Relaxed surfaces of InPGe (Pmn21)

Miller indices refer to the conventional cell with roughly a = 4.1 Å, b = 12.4 Å, c = 5.8 Å. A slab's termination, or an adsorbate's site, needn't be the most stable one. Unless it was free, the lattice is the bulk crystal's, which may come from another functional.

A (010) slab (4 Ge, 4 In and 4 P atoms), relaxed in r2SCAN+rVV10 with the first 4 atoms held:
12
Lattice="4.0924 0 0 0 5.8239 0 0 0 24.589" pbc="T T F"
Ge 2.046 4.625 11.122
Ge 0 0.201 11.152
In 2.046 2.943 13.143
P 0 1.407 13.169
P 2.046 4.148 6.98
In 0 5.537 7.547
Ge 2.046 3.161 9.124
Ge 0 1.749 9.209
P 2.046 4.313 15.295
In 0 5.807 15.347
In 2.046 2.47 16.984
P 0 1.191 17.609

A (010) slab (4 Ge, 4 In and 4 P atoms), relaxed in r2SCAN+rVV10:
12
Lattice="4.0924 0 0 0 5.8239 0 0 0 24.6347" pbc="T T F"
P 0 1.291 6.918
In 2.046 2.545 7.623
In 0 0.144 9.234
P 2.046 4.422 9.34
Ge 0 1.785 11.325
Ge 2.046 3.199 11.364
Ge 0 0.287 13.271
Ge 2.046 4.697 13.309
P 0 1.51 15.295
In 2.046 3.056 15.4
In 0 5.457 17.011
P 2.046 4.203 17.717

A (100) slab (12 Ge, 12 In and 12 P atoms), relaxed in r2SCAN+rVV10:
36
Lattice="5.8239 0 0 0 12.3426 0 0 0 24.5709" pbc="T T F"
Ge 4.857 7.009 6.891
P 4.339 11.319 6.851
P 4.324 3.218 6.976
In 3.283 9.096 7.518
In 3.144 1.051 7.58
Ge 3.408 5.18 7.695
In 5.639 11.255 9.042
In 5.752 3.203 9.148
P 1.242 1.022 9.214
Ge 0.089 7.179 9.189
P 1.324 9.186 9.185
Ge 1.579 5.228 9.3
P 4.223 3.147 11.236
Ge 4.535 7.148 11.246
P 4.193 11.336 11.176
In 2.715 1.067 11.317
Ge 3.051 5.181 11.306
In 2.833 9.173 11.28
In 5.745 3.17 13.291
Ge 1.623 5.194 13.325
Ge 0.139 7.161 13.265
P 1.311 9.196 13.335
In 5.627 11.276 13.254
P 1.281 1.007 13.395
Ge 4.491 7.115 15.271
P 4.236 3.157 15.386
Ge 3.001 5.163 15.382
In 2.84 9.139 15.423
P 4.154 11.321 15.357
In 2.727 1.087 15.529
Ge 0.496 7.163 16.876
In 0.232 11.292 16.991
In 0.371 3.247 17.053
P 1.412 9.125 17.595
P 1.427 1.023 17.72
Ge 1.945 5.333 17.679

A (132) slab (20 Ge, 20 In and 20 P atoms), relaxed in r2SCAN+rVV10 with the first 12 atoms held:
60
Lattice="10.0453 0 0 -0.0421 14.248 0 0 0 22.8587" pbc="T T F"
In 6.708 8.502 11.324
P 4.15 8.557 11.281
P 0.768 11.029 11.293
In 3.296 10.97 11.287
P 7.458 13.396 11.288
In 9.986 13.431 11.336
P 4.171 1.582 11.367
In 6.729 1.572 11.436
Ge 3.472 3.821 11.524
Ge 0.117 6.115 11.477
Ge 7.683 6.066 11.502
Ge 0.993 3.824 11.578
P 4.027 1.427 6.926
P 0.71 10.806 6.934
P 7.38 13.286 6.923
P 0.701 3.906 7.069
Ge 4.171 8.124 7.059
Ge 7.524 5.983 7.231
In 6.431 1.243 7.591
In 3.135 10.526 7.596
In 9.787 13.017 7.567
In 3.172 3.661 7.695
Ge 9.919 5.846 7.902
Ge 6.486 8.147 7.896
In 6.642 12.204 9.127
P 0.815 0.367 9.226
In 3.355 0.397 9.183
In 0.031 9.738 9.163
P 7.496 9.765 9.19
P 4.115 12.227 9.225
In 0.021 2.785 9.34
P 7.512 2.77 9.314
Ge 3.503 7.339 9.373
Ge 6.809 5.005 9.455
Ge 1.023 7.301 9.464
Ge 4.345 5.05 9.56
P 0.869 0.43 13.405
P 0.809 7.381 13.355
In -0.019 9.814 13.416
P 7.48 9.842 13.374
P 4.097 12.227 13.371
In 6.625 12.241 13.415
In 3.371 7.349 13.466
In 3.427 0.441 13.554
Ge 0.208 2.685 13.634
Ge 7.788 2.701 13.593
Ge 4.383 4.91 13.552
Ge 6.858 4.971 13.578
In 6.421 8.247 15.02
In 9.782 13.096 15.04
Ge 6.585 1.223 15.068
Ge 3.373 3.374 15.135
In 9.946 5.727 15.113
In 3.072 10.675 15.06
P 7.44 6.012 15.6
P 7.349 13.397 15.623
P 4.025 8.464 15.708
P 0.647 10.854 15.677
Ge 1.008 3.418 15.899
Ge 4.306 1.292 15.995

A (101) slab (16 Ge, 16 In and 16 P atoms), relaxed in r2SCAN+rVV10 with the first 14 atoms held:
48
Lattice="7.118 0 0 0 12.3426 0 0 0 27.7335" pbc="T T F"
Ge 1.402 5.219 11.541
Ge 4.961 7.123 11.541
In 1.152 1.078 13.867
In 4.791 3.198 13.923
In 1.232 9.145 13.923
In 4.711 11.265 13.867
Ge 1.371 5.189 14.02
Ge 4.93 7.153 14.02
P 5.878 1.024 14.687
P 2.357 3.172 14.714
P 5.916 9.171 14.714
P 2.319 11.319 14.687
Ge 6.167 5.219 14.89
Ge 2.608 7.123 14.89
Ge 6.13 5.198 6.954
In 5.836 0.993 7.741
P 3.352 0.811 7.834
In 2.496 3.148 7.764
In 5.897 9.298 7.812
P 0.233 11.345 7.835
P 3.339 9.396 7.923
P 7.078 3.222 7.972
Ge 2.563 7.281 7.964
Ge 3.942 5.289 8.211
Ge 0.128 7.052 8.213
In 3.491 1.004 10.405
In 0.016 11.285 10.393
In 3.576 9.166 10.55
In 0.019 3.203 10.558
Ge 3.741 5.167 10.711
Ge 0.177 7.158 10.705
P 1.129 1.029 11.327
P 4.736 11.308 11.305
P 4.702 3.127 11.356
P 1.155 9.177 11.37
In 2.31 11.276 17.243
In 5.834 1.04 17.284
In 2.272 2.944 17.284
In 5.81 9.398 17.338
Ge 6.187 5.025 17.431
Ge 2.643 7.346 17.414
Ge 3.731 5.193 17.635
Ge 0.187 7.166 17.637
P 3.465 0.97 18.288
P 7.066 3.081 18.308
P 7.091 11.383 18.26
P 3.491 9.254 18.354
In 1.232 0.778 20.173
